Relaxed point defects in Hf4C3N (Pm-3m)

Each is one defect in a periodic cell, named by the atoms that it adds and removes. Nearby atoms may have rearranged, and its site needn't be the most stable one. Unless it was free, the lattice is the bulk crystal's, which may come from another functional.

Cu in place of one Hf atom (C27CuHf35N9, net moment 0.9 μB), relaxed in r2SCAN:
72
Lattice="0 -4.612 -9.2239 -9.2239 0 4.612 -4.612 9.2239 0" pbc="T T T"
C -2.304 -0.011 -9.214
Hf -4.663 -2.313 -6.916
N -2.459 -2.305 -6.918
Hf -2.297 -0.052 -6.919
C -4.623 0.007 -6.918
N -6.919 2.306 -6.917
Hf -4.61 2.307 -6.91
C -4.612 4.582 -6.919
Hf -6.911 4.654 -6.916
Hf -2.285 -2.306 -4.663
Hf -9.224 -4.583 -4.579
C -9.228 -2.304 -4.639
Hf -6.938 -2.306 -4.56
C -4.612 -2.306 -4.612
Hf -9.227 -0.029 -4.584
C -6.925 -0.01 -4.601
Hf -4.611 -0.004 -4.611
C -2.299 -0.01 -4.624
Hf -11.529 2.305 -4.589
C -9.226 2.307 -4.61
Hf -6.918 2.306 -4.612
C -4.61 2.305 -4.613
C -11.537 4.622 -4.6
Hf -9.225 4.616 -4.613
C -6.91 4.622 -4.623
Hf -4.609 4.641 -4.64
C -4.608 6.916 -4.585
Cu -9.224 -2.306 -2.306
N -6.765 -2.307 -2.305
C -9.224 0.03 -2.305
Hf -6.925 -0.042 -2.308
C -4.601 0.004 -2.307
Hf -2.29 0.006 -2.307
N -11.53 2.306 -2.306
Hf -9.226 2.305 -2.313
N -6.917 2.306 -2.307
Hf -4.603 2.308 -2.315
N -2.308 2.306 -2.307
C -9.213 4.605 -2.306
Hf -6.902 4.621 -2.312
C -4.609 4.609 -2.308
Hf -11.539 4.664 -2.305
Hf -9.173 6.925 -2.307
N -6.901 6.919 -2.307
Hf -4.6 6.925 -2.302
Hf -9.223 -0.029 -0.033
C -6.923 -0.011 -0.011
Hf -4.612 0 0
C -2.301 0.011 0.011
Hf -11.531 2.307 -0.023
C -9.226 2.306 0.002
Hf -6.93 2.301 -0.022
C -4.623 2.305 -0.006
Hf -2.299 2.305 0.042
C -11.532 4.623 -0.01
Hf -9.22 4.616 -0.003
C -6.918 4.612 0
Hf -4.616 4.608 0.003
Hf -11.537 6.918 -0.042
C -9.213 6.919 0.006
Hf -6.906 6.923 0.022
C -4.61 6.918 -0.002
C -9.224 0 2.306
Hf -6.934 -0.006 2.307
Hf -9.235 2.299 2.302
N -6.935 2.305 2.307
Hf -11.53 4.612 2.306
C -9.227 4.615 2.308
Hf -6.934 4.603 2.312
N -11.527 6.918 2.307
Hf -9.233 6.916 2.315
C -9.235 9.22 2.307

Cu in place of one C atom (C26CuHf36N9), relaxed in r2SCAN:
72
Lattice="0 -4.612 -9.2239 -9.2239 0 4.612 -4.612 9.2239 0" pbc="T T T"
Hf -4.62 -2.31 -6.912
N -2.307 -2.308 -6.915
C -4.612 0 -6.918
Hf -2.309 -0.016 -6.904
N -6.917 2.308 -6.92
Hf -4.604 2.31 -6.924
Hf -6.918 4.612 -6.918
C -4.61 4.611 -6.913
C -9.226 -2.304 -4.612
C -4.61 -2.301 -4.612
Hf -2.294 -2.29 -4.61
C 0 -2.305 -4.611
Hf -6.913 -2.144 -4.607
Hf -9.224 0 -4.612
C -6.917 0.015 -4.614
Hf -4.595 0.014 -4.613
C -2.304 -0.004 -4.612
Hf -11.535 2.144 -4.617
C -9.222 2.304 -4.612
Hf -6.907 2.296 -4.609
C -4.611 2.306 -4.609
Hf -2.304 2.292 -4.596
Cu -11.53 4.612 -4.612
Hf -9.075 4.61 -4.609
C -6.909 4.615 -4.61
Hf -4.628 4.611 -4.596
Hf -9.218 -2.312 -2.31
N -6.919 -2.288 -2.295
C -9.223 0.001 -2.304
Hf -6.917 0.018 -2.297
C -4.614 0.003 -2.307
Hf -2.316 0.002 -2.323
N -11.532 2.285 -2.287
Hf -9.236 2.313 -2.31
N -6.913 2.312 -2.31
Hf -4.612 2.306 -2.306
N -2.311 2.3 -2.302
C -9.223 4.612 -2.299
Hf -6.908 4.61 -2.289
C -4.61 4.609 -2.305
Hf -9.226 6.911 -2.311
N -6.918 6.918 -2.306
Hf -4.61 6.924 -2.301
Hf -11.531 4.607 -2.143
Hf -9.242 0.002 -0.016
C -6.919 0.003 -0.013
Hf -4.596 0.001 -0.016
C -2.315 -0.003 -0.002
Hf -0.149 0.002 -0.003
C -9.224 2.306 0
Hf -6.92 2.32 -0.016
C -4.613 2.306 -0.003
Hf -2.317 2.316 -0.002
C -11.528 4.609 0.013
Hf -9.206 4.61 0.016
C -6.92 4.616 0
Hf -4.629 4.598 0.001
C -2.307 4.597 0.002
Hf -11.53 6.918 0
C -9.224 6.917 -0.001
Hf -6.93 6.902 -0.002
C -4.613 6.913 0
Hf -6.917 0.004 2.143
C -9.225 0 2.299
C -4.614 0 2.301
Hf -9.212 2.299 2.31
N -6.915 2.327 2.287
Hf -11.531 4.594 2.297
C -9.224 4.611 2.304
Hf -6.915 4.628 2.292
N -11.529 6.9 2.295
Hf -9.23 6.924 2.31

Cu in place of one N atom (C27CuHf36N8), relaxed in r2SCAN:
72
Lattice="0 -4.612 -9.2239 -9.2239 0 4.612 -4.612 9.2239 0" pbc="T T T"
Hf -4.587 -2.304 -6.928
N -2.325 -2.307 -6.923
C -4.613 0 -6.92
Hf -2.316 0.025 -6.92
N -6.918 2.306 -6.917
Hf -4.629 2.297 -6.919
Hf -6.926 4.589 -6.919
C -4.631 4.595 -6.917
Hf -6.916 -2.303 -4.782
Hf -9.221 -4.606 -4.608
C -9.241 -2.307 -4.631
C -4.599 -2.306 -4.628
Hf -2.306 -2.306 -4.612
Hf -9.218 -0.004 -4.609
C -6.919 0.019 -4.629
Hf -4.616 -0.003 -4.606
C -2.307 0.002 -4.611
Hf -11.531 2.296 -4.637
C -9.223 2.305 -4.614
Hf -6.917 2.314 -4.634
C -4.612 2.306 -4.612
Hf -2.307 2.298 -4.589
C -11.53 4.596 -4.625
Hf -9.227 4.615 -4.609
C -6.917 4.61 -4.613
Hf -4.608 4.615 -4.618
C -4.625 6.918 -4.596
Hf -9.394 -2.304 -2.309
Cu -6.918 -2.306 -2.306
C -9.24 0.013 -2.306
C -4.593 0.017 -2.307
Hf -2.298 0.023 -2.305
Hf -6.915 0.17 -2.304
N -11.535 2.287 -2.305
Hf -9.224 2.306 -2.306
N -6.913 2.325 -2.307
Hf -4.595 2.315 -2.305
N -2.306 2.306 -2.306
Hf -11.533 4.442 -2.308
C -9.208 4.599 -2.306
Hf -6.908 4.587 -2.304
C -4.611 4.612 -2.304
Hf -9.054 6.916 -2.303
N -6.899 6.919 -2.301
Hf -4.637 6.916 -2.296
Hf -9.221 -0.003 -0.003
C -6.918 0.016 0.013
Hf -4.615 -0.006 -0.004
C -2.306 0 0
C -9.225 2.307 0.002
Hf -6.916 2.316 0.025
C -4.612 2.308 -0.001
Hf -2.315 2.307 -0.017
C -11.529 4.593 0.017
Hf -9.23 4.616 -0.003
C -6.916 4.613 0
Hf -4.612 4.612 0
C -2.308 4.611 0
C -9.207 6.919 0.019
Hf -6.909 6.917 0.017
C -4.612 6.916 0.001
Hf -11.531 6.915 0.17
C -9.226 0.001 2.307
Hf -6.918 0 2.306
Hf -9.246 2.307 2.298
N -6.919 2.311 2.287
Hf -11.531 4.595 2.315
C -9.224 4.612 2.306
Hf -6.917 4.629 2.297
N -11.529 6.913 2.325
Hf -9.201 6.917 2.314
C -9.222 9.223 2.305
